Relaxed surfaces of YZrGa3 (Cmcm)

Miller indices refer to the conventional cell with roughly a = 4.2 Å, b = 24.0 Å, c = 4.1 Å. A slab's termination, or an adsorbate's site, needn't be the most stable one. Unless it was free, the lattice is the bulk crystal's, which may come from another functional.

A (010) slab (6 Ga, 2 Y and 2 Zr atoms), relaxed in r2SCAN with the first 3 atoms held:
10
Lattice="3.9906 0 0 0 3.9784 0 0 0 25.6002" pbc="T T F"
Ga 0.998 0 11.931
Zr 2.993 1.989 12.381
Y 0.998 0 14.724
Ga 2.993 1.989 7.513
Zr 0.998 0 7.84
Ga 2.993 0 9.981
Ga 0.998 1.989 9.979
Ga 2.993 1.989 15.516
Ga 0.998 1.989 17.122
Y 2.993 0 17.857

A (191) slab (36 Ga, 12 Y and 12 Zr atoms), relaxed in r2SCAN:
60
Lattice="5.6349 0 0 -1.3699 17.9054 0 0 0 27.0942" pbc="T T F"
Ga 4.079 10.494 7.395
Ga 3.443 12.874 8.132
Y 0.82 8.857 8.204
Zr 0.617 12.275 8.211
Ga 1.959 14.944 8.635
Ga -0.615 14.883 8.705
Y 1.993 3.449 8.836
Ga 3.509 17.002 8.887
Ga 4.838 4.095 9.279
Ga 0.715 6.148 9.365
Zr 0.679 17.334 9.595
Y 3.488 6.761 9.895
Zr 3.383 10.418 10.038
Ga 0.566 10.635 10.364
Y 4.869 1.335 10.748
Ga 2.172 12.938 10.747
Ga -0.759 12.961 10.725
Ga 0.752 15.111 11.167
Ga 2.04 1.843 11.312
Ga 3.408 4.145 11.424
Zr 3.57 15.567 11.477
Zr 0.634 8.281 11.744
Y 0.602 4.564 11.997
Ga 3.447 8.54 12.093
Ga -0.72 10.926 12.706
Ga 2.096 10.945 12.656
Ga 3.582 13.267 13.123
Y 0.718 17.194 13.108
Zr 0.763 13.563 13.481
Ga 3.544 17.783 13.499
Ga 0.652 2.019 13.595
Zr 3.433 6.238 13.613
Y 3.478 2.607 13.986
Ga 0.614 6.535 13.971
Ga 2.1 8.857 14.438
Ga 4.916 8.875 14.389
Ga 0.749 11.261 15.001
Y 3.594 15.238 15.097
Zr 3.562 11.52 15.35
Zr 0.626 4.234 15.617
Ga 0.788 15.656 15.67
Ga 3.526 0.053 15.782
Ga 3.443 4.691 15.927
Y 0.697 0.562 16.346
Ga 2.024 6.863 16.347
Ga 4.955 6.84 16.37
Ga 3.63 9.166 16.73
Zr 0.813 9.384 17.056
Y 0.708 13.04 17.199
Zr 3.517 2.468 17.499
Ga 3.481 13.654 17.729
Ga -0.642 15.707 17.815
Ga 0.687 2.8 18.207
Y 2.203 16.352 18.258
Ga 4.811 4.918 18.389
Ga 2.237 4.857 18.459
Zr 3.579 7.526 18.883
Y 3.376 10.945 18.89
Ga 0.753 6.928 18.962
Ga 0.117 9.308 19.699

A (170) slab (24 Ga, 8 Y and 8 Zr atoms), relaxed in r2SCAN:
40
Lattice="3.9906 0 0 0 18.8081 0 0 0 24.8222" pbc="T T F"
Ga 0.998 4.782 7.519
Ga 0.998 12.936 7.88
Ga 0.998 15.495 7.876
Y 0.998 1.612 8.014
Y 2.993 6.887 8.218
Ga 2.993 3.664 8.622
Zr 0.998 10.197 8.621
Zr 2.993 17.392 8.873
Ga 2.993 11.942 9.31
Ga 2.993 14.531 9.38
Ga 0.998 7.889 10.224
Ga 0.998 18.727 10.226
Y 0.998 4.772 10.557
Ga 0.998 15.983 10.653
Zr 2.993 1.667 11.08
Zr 0.998 12.964 11.149
Y 2.993 9.919 11.378
Ga 2.993 6.751 11.467
Ga 2.993 17.498 11.83
Ga 2.993 14.746 12.134
Ga 0.998 2.926 12.688
Ga 0.998 0.173 12.993
Y 0.998 7.753 13.444
Ga 0.998 10.921 13.355
Zr 2.993 4.708 13.673
Zr 0.998 16.005 13.743
Ga 2.993 1.689 14.169
Y 2.993 12.9 14.265
Ga 2.993 9.783 14.598
Ga 2.993 17.753 14.596
Ga 0.998 3.141 15.442
Ga 0.998 5.73 15.512
Zr 0.998 0.28 15.949
Zr 2.993 7.475 16.201
Ga 0.998 14.008 16.2
Y 0.998 10.785 16.604
Y 2.993 16.06 16.808
Ga 2.993 2.176 16.946
Ga 2.993 4.736 16.942
Ga 2.993 12.89 17.303
